Relaxed structures: Fm-3m NaBr(100) on R-3m LiRhO2(10-14)

2 cells of NaBr(100) on 2 of LiRhO2(10-14), with [010] along [20-2-1]; the film is strained by +3.0% and −1.1% in the plane and −0.1% along its normal. The learned potential PET-MAD placed the film on the substrate, for up to three pairs of terminations. DFT then relaxed up to 6 Å on each side of the interface, with the rest of the substrate held and the rest of the film rigid, and the same atoms of each slab alone.

The interface (14 Br, 18 Li, 14 Na, 36 O and 18 Rh atoms), relaxed in r2SCAN+rVV10:
100
Lattice="0 5.8283 0 -6.0686 0 0 0 0 50.4" pbc="T T F"
O -4.555 0.586 6.745
O -1.521 0.586 6.745
Rh -3.039 1.934 6.7
Rh -0.005 1.934 6.7
Li -3.038 4.983 6.745
Li -0.004 4.983 6.745
O -4.556 3.357 6.761
O -1.521 3.357 6.761
Li -4.563 0.556 8.743
Li -1.529 0.556 8.743
O -3.035 2.118 8.677
O 0 2.118 8.677
Rh -4.552 3.495 8.801
Rh -1.518 3.495 8.801
O -3.034 4.878 8.864
O 0 4.878 8.864
O -4.55 0.66 10.936
O -1.516 0.66 10.936
O -4.55 3.695 10.888
O -1.516 3.695 10.888
Rh -3.034 5.09 10.902
Rh 0 5.09 10.902
Li -3.048 2.197 10.967
Li -0.013 2.197 10.967
O -3.034 5.278 12.945
O 0 5.278 12.945
Rh -4.551 0.844 12.993
Rh -1.517 0.844 12.993
O -3.034 2.237 13.04
O 0 2.237 13.04
Li -4.551 3.758 12.993
Li -1.517 3.758 12.993
O -4.551 1.03 15.045
O -1.517 1.03 15.045
Rh -3.034 2.424 15.092
Rh 0 2.424 15.092
O -4.551 3.817 15.14
O -1.517 3.817 15.14
Li -3.034 5.338 15.092
Li 0 5.338 15.092
O -3.034 2.61 17.145
O 0 2.61 17.145
Li -4.551 1.089 17.192
Li -1.517 1.089 17.192
Rh -4.551 4.003 17.192
Rh -1.517 4.003 17.192
O -3.034 5.397 17.24
O 0 5.397 17.24
Li -3.037 2.634 19.236
Li -0.005 2.632 19.237
O -4.55 4.191 19.245
O -1.518 4.192 19.245
O -4.554 1.159 19.336
O -1.514 1.158 19.331
Rh -3.034 5.589 19.291
Rh 0 5.59 19.287
O -3.034 5.783 21.322
O -0.001 5.793 21.31
Rh -4.545 1.337 21.423
Rh -1.526 1.338 21.422
Li -4.583 4.208 21.413
Li -1.491 4.21 21.425
O -3.034 2.699 21.57
O -0.001 2.732 21.552
Li -6.057 5.607 23.254
Li -3.028 5.597 23.298
O -4.621 4.22 23.414
O -1.454 4.226 23.445
O -4.494 1.438 23.457
O -1.584 1.438 23.45
Rh -0.005 2.778 23.565
Rh -3.041 2.964 23.57
Na -3.161 1.181 25.924
Na -0.157 4.579 25.927
Br -0.064 1.716 26.085
Br -3.11 4.052 26.061
Br -3.111 1.338 28.935
Br -0.079 4.419 28.939
Na -0.077 1.504 28.989
Na -3.115 4.252 28.981
Na -3.115 1.421 31.898
Br -0.08 1.421 31.898
Br -3.115 4.335 31.898
Na -0.08 4.335 31.898
Br -3.115 1.421 34.839
Na -0.08 1.421 34.839
Na -3.115 4.335 34.839
Br -0.08 4.335 34.839
Na -3.115 1.421 37.78
Br -0.08 1.421 37.78
Br -3.115 4.335 37.78
Na -0.08 4.335 37.78
Br -3.114 1.421 40.706
Na -0.066 1.427 40.742
Na -3.1 4.341 40.742
Br -0.079 4.335 40.706
Na -3.108 1.422 43.596
Na -0.074 4.336 43.596
Br -0.075 1.42 43.723
Br -3.11 4.334 43.723

The strained slab of Fm-3m NaBr(100) alone (14 Br and 14 Na atoms), relaxed in r2SCAN+rVV10:
28
Lattice="0 5.8283 0 -6.0686 0 0 0 0 32" pbc="T T F"
Br -0.079 1.406 7.12
Br -3.114 4.328 7.119
Na -3.112 1.411 7.249
Na -0.091 4.323 7.25
Br -3.115 1.414 10.133
Na -0.08 1.411 10.094
Na -3.122 4.327 10.091
Br -0.083 4.322 10.132
Na -3.122 1.411 13.056
Br -0.087 1.411 13.056
Br -3.122 4.326 13.056
Na -0.087 4.326 13.056
Br -3.122 1.411 15.997
Na -0.087 1.411 15.997
Na -3.122 4.326 15.997
Br -0.087 4.326 15.997
Na -3.122 1.411 18.938
Br -0.087 1.411 18.938
Br -3.122 4.326 18.938
Na -0.087 4.326 18.938
Br -3.121 1.412 21.864
Na -0.073 1.417 21.9
Na -3.108 4.331 21.9
Br -0.086 4.326 21.864
Na -3.115 1.413 24.755
Na -0.081 4.327 24.755
Br -0.083 1.411 24.881
Br -3.117 4.325 24.881
